Relaxed structures: CuAu(101) on Ta-ended TaN(10−11) (tungsten carbide structure)

The metal film is strained to fit the substrate, and the learned potential PET-MAD placed it. DFT then relaxed the substrate's upper half and the film's two nearest planes, with the rest of the film rigid.

The interface (24 Au, 24 Cu, 35 N and 35 Ta atoms), relaxed in r2SCAN+rVV10:
118
Lattice="2.0189 -5.4745 0 13.3697 2.7372 0 0 0 27.9542" pbc="T T F"
N 4.024 -3.107 5.5
N 8.132 -3.107 5.5
N 12.24 -3.107 5.5
N 0.96 -0.37 5.5
N 5.068 -0.37 5.5
N 9.177 -0.37 5.5
N 13.285 -0.37 5.5
Ta 2.152 -3.961 5.764
Ta 6.26 -3.96 5.764
Ta 3.196 -1.223 5.764
Ta 7.305 -1.223 5.764
Ta 11.413 -1.223 5.764
Ta 8.35 1.514 5.764
Ta 12.458 1.514 5.764
N 2.121 -2.38 7.324
N 6.229 -2.38 7.324
N 10.337 -2.38 7.324
N 14.446 -2.38 7.324
N 3.166 0.358 7.324
N 7.274 0.358 7.324
N 11.382 0.358 7.324
Ta 4.169 -3.16 7.636
Ta 8.277 -3.161 7.636
Ta 12.385 -3.161 7.636
Ta 1.105 -0.423 7.636
Ta 5.213 -0.423 7.636
Ta 9.322 -0.423 7.636
Ta 13.43 -0.423 7.636
N 3.169 -4.346 9.235
N 7.278 -4.346 9.235
N 4.214 -1.608 9.235
N 8.322 -1.608 9.235
N 12.431 -1.608 9.235
N 9.367 1.129 9.235
N 13.475 1.129 9.235
Ta 2.158 -2.394 9.547
Ta 6.269 -2.395 9.543
Ta 3.203 0.344 9.543
Ta 7.316 0.342 9.548
Ta 10.38 -2.397 9.553
Ta 14.486 -2.394 9.552
Ta 11.425 0.342 9.552
N 5.274 -3.582 11.135
N 6.317 -0.85 11.14
N 2.211 -0.843 11.14
N 14.535 -0.841 11.148
N 9.385 -3.592 11.152
N 10.429 -0.854 11.152
N 11.47 1.892 11.157
Ta 7.314 -4.369 11.447
Ta 4.255 -1.623 11.44
Ta 3.214 -4.361 11.463
Ta 8.36 -1.638 11.464
Ta 12.473 -1.631 11.472
Ta 9.411 1.099 11.471
Ta 13.519 1.117 11.474
N 3.296 -2.813 12.909
N 7.38 -2.836 12.928
N 0.229 -0.067 12.944
N 4.337 -0.082 12.899
N 8.424 -0.111 12.913
N 12.535 -0.08 12.921
N 11.499 -2.844 12.965
Ta 5.324 -3.559 13.388
Ta 9.384 -3.65 13.394
Ta 6.316 -0.854 13.395
Ta 10.449 -0.909 13.406
Ta 2.289 -0.845 13.39
Ta 14.593 -0.823 13.393
Ta 11.5 1.855 13.409
Cu 11.753 -3.342 15.599
Au 4.25 -1.827 15.601
Cu 5.528 0.674 15.602
Au 4.866 -4.793 15.726
Cu 6.711 -2.372 15.703
Cu 1.502 -1.779 15.703
Au 13.131 -1.134 15.664
Au 8.013 0.104 15.672
Cu 2.429 -4.05 15.832
Au 9.361 -2.37 15.762
Cu 10.735 -0.084 15.802
Au 12.509 1.88 15.93
Au 7.504 -3.499 17.935
Cu 4.938 -3.152 17.903
Au 11.481 -1.688 17.901
Au 6.392 -0.784 17.916
Cu 3.86 -0.304 17.947
Cu 8.017 1.495 17.932
Au 2.436 -2.584 18.006
Cu 14.097 -2.055 18.01
Cu 8.938 -1.134 18.002
Au 1.257 0.047 17.956
Cu 13.161 0.438 17.966
Au 10.604 1.125 18.045
Au 5.75 -4.292 20.15
Cu 3.185 -3.836 20.15
Cu 12.434 -2.923 20.15
Au 9.87 -2.467 20.15
Cu 7.305 -2.011 20.15
Au 4.74 -1.555 20.15
Cu 2.175 -1.098 20.15
Au 13.99 -0.642 20.15
Cu 11.425 -0.186 20.15
Au 8.86 0.27 20.15
Cu 6.295 0.727 20.15
Au 12.98 2.095 20.15
Au 4.129 -5.01 22.366
Cu 10.813 -3.641 22.366
Au 8.249 -3.185 22.366
Cu 5.684 -2.729 22.366
Au 3.119 -2.272 22.366
Cu 14.934 -1.816 22.366
Au 12.369 -1.36 22.366
Cu 9.804 -0.904 22.366
Au 7.239 -0.448 22.366
Cu 4.674 0.009 22.366
Cu 13.924 0.921 22.366
Au 11.359 1.377 22.366

The strained film alone (24 Au and 24 Cu atoms), relaxed in r2SCAN+rVV10:
48
Lattice="2.0189 -5.4745 0 13.3697 2.7372 0 0 0 27.9542" pbc="T T F"
Au 5.02 -4.55 15.746
Au 13.263 -0.893 15.748
Au 8.132 0.019 15.746
Cu 2.432 -4.085 15.823
Cu 11.698 -3.248 15.81
Au 9.172 -2.701 15.759
Cu 6.571 -2.319 15.821
Au 4.036 -1.806 15.766
Cu 1.447 -1.418 15.822
Cu 10.678 -0.439 15.823
Cu 5.539 0.438 15.838
Au 12.286 1.859 15.762
Cu 4.914 -3.057 17.943
Cu 14.15 -2.12 17.947
Cu 9.019 -1.206 17.946
Cu 3.891 -0.298 17.944
Cu 13.152 0.595 17.947
Cu 8.022 1.51 17.943
Au 7.484 -3.499 17.996
Au 2.359 -2.588 18
Au 11.584 -1.686 17.978
Au 6.453 -0.771 17.978
Au 1.322 0.137 17.977
Au 10.595 1.06 17.999
Au 5.75 -4.292 20.15
Cu 3.185 -3.836 20.15
Cu 12.434 -2.923 20.15
Au 9.87 -2.467 20.15
Cu 7.305 -2.011 20.15
Au 4.74 -1.555 20.15
Cu 2.175 -1.098 20.15
Au 13.99 -0.642 20.15
Cu 11.425 -0.186 20.15
Au 8.86 0.27 20.15
Cu 6.295 0.727 20.15
Au 12.98 2.095 20.15
Au 4.129 -5.01 22.366
Cu 10.813 -3.641 22.366
Au 8.249 -3.185 22.366
Cu 5.684 -2.729 22.366
Au 3.119 -2.272 22.366
Cu 14.934 -1.816 22.366
Au 12.369 -1.36 22.366
Cu 9.804 -0.904 22.366
Au 7.239 -0.448 22.366
Cu 4.674 0.009 22.366
Cu 13.924 0.921 22.366
Au 11.359 1.377 22.366

The substrate's slab alone (35 N and 35 Ta atoms), relaxed in r2SCAN+rVV10:
70
Lattice="2.0189 -5.4745 0 13.3697 2.7372 0 0 0 27.9542" pbc="T T F"
N 4.024 -3.107 5.5
N 8.132 -3.107 5.5
N 12.24 -3.107 5.5
N 0.96 -0.37 5.5
N 5.068 -0.37 5.5
N 9.177 -0.37 5.5
N 13.285 -0.37 5.5
Ta 2.152 -3.961 5.764
Ta 6.26 -3.96 5.764
Ta 3.196 -1.223 5.764
Ta 7.305 -1.223 5.764
Ta 11.413 -1.223 5.764
Ta 8.35 1.514 5.764
Ta 12.458 1.514 5.764
N 2.121 -2.38 7.324
N 6.229 -2.38 7.324
N 10.337 -2.38 7.324
N 14.446 -2.38 7.324
N 3.166 0.358 7.324
N 7.274 0.358 7.324
N 11.382 0.358 7.324
Ta 4.169 -3.16 7.636
Ta 8.277 -3.161 7.636
Ta 12.385 -3.161 7.636
Ta 1.105 -0.423 7.636
Ta 5.213 -0.423 7.636
Ta 9.322 -0.423 7.636
Ta 13.43 -0.423 7.636
N 3.169 -4.346 9.235
N 7.278 -4.346 9.235
N 4.214 -1.608 9.235
N 8.322 -1.608 9.235
N 12.431 -1.608 9.235
N 9.367 1.129 9.235
N 13.475 1.129 9.235
Ta 2.16 -2.392 9.552
Ta 6.268 -2.392 9.552
Ta 10.377 -2.392 9.552
Ta 14.485 -2.392 9.552
Ta 3.204 0.345 9.552
Ta 7.313 0.345 9.552
Ta 11.421 0.345 9.552
N 5.274 -3.58 11.167
N 9.383 -3.58 11.167
N 2.211 -0.843 11.167
N 6.319 -0.843 11.167
N 10.427 -0.843 11.167
N 14.536 -0.843 11.167
N 11.472 1.894 11.167
Ta 3.21 -4.36 11.458
Ta 7.318 -4.36 11.458
Ta 4.254 -1.623 11.458
Ta 8.363 -1.623 11.458
Ta 12.471 -1.623 11.458
Ta 9.407 1.114 11.458
Ta 13.516 1.114 11.458
N 3.295 -2.825 12.994
N 7.404 -2.825 12.994
N 11.512 -2.825 12.994
N 0.232 -0.087 12.994
N 4.34 -0.087 12.994
N 8.448 -0.087 12.994
N 12.557 -0.087 12.994
Ta 5.294 -3.588 13.331
Ta 9.403 -3.588 13.331
Ta 2.231 -0.85 13.331
Ta 6.339 -0.85 13.331
Ta 10.447 -0.85 13.331
Ta 14.556 -0.85 13.331
Ta 11.492 1.887 13.331

The strained film alone (24 Au and 24 Cu atoms), relaxed in r2SCAN+rVV10:
48
Lattice="2.0189 -5.4745 0 13.3697 2.7372 0 0 0 27.9542" pbc="T T F"
Au 5.067 -4.505 15.656
Cu 2.477 -4.081 15.711
Cu 11.726 -3.169 15.711
Au 9.188 -2.68 15.656
Cu 6.597 -2.256 15.711
Au 4.058 -1.768 15.656
Cu 1.467 -1.344 15.711
Au 13.308 -0.856 15.656
Cu 10.717 -0.432 15.711
Au 8.178 0.057 15.656
Cu 5.588 0.481 15.711
Au 12.298 1.882 15.656
Cu 4.886 -3.024 17.846
Cu 14.136 -2.111 17.846
Cu 9.006 -1.199 17.846
Cu 3.877 -0.286 17.846
Cu 13.126 0.626 17.846
Cu 7.997 1.538 17.846
Au 7.451 -3.487 17.886
Au 2.321 -2.574 17.886
Au 11.571 -1.662 17.886
Au 6.441 -0.749 17.886
Au 1.312 0.163 17.886
Au 10.561 1.075 17.886
Au 5.644 -4.299 20.048
Cu 3.079 -3.843 20.048
Cu 12.328 -2.93 20.048
Au 9.764 -2.474 20.048
Cu 7.199 -2.018 20.048
Au 4.634 -1.562 20.048
Cu 2.069 -1.105 20.048
Au 13.884 -0.649 20.048
Cu 11.319 -0.193 20.048
Au 8.754 0.263 20.048
Cu 6.189 0.719 20.048
Au 12.874 2.088 20.048
Au 4.023 -5.017 22.264
Cu 10.707 -3.648 22.264
Au 8.143 -3.192 22.264
Cu 5.578 -2.736 22.264
Au 3.013 -2.28 22.264
Cu 14.827 -1.823 22.264
Au 12.263 -1.367 22.264
Cu 9.698 -0.911 22.264
Au 7.133 -0.455 22.264
Cu 4.568 0.001 22.264
Cu 13.818 0.914 22.264
Au 11.253 1.37 22.264
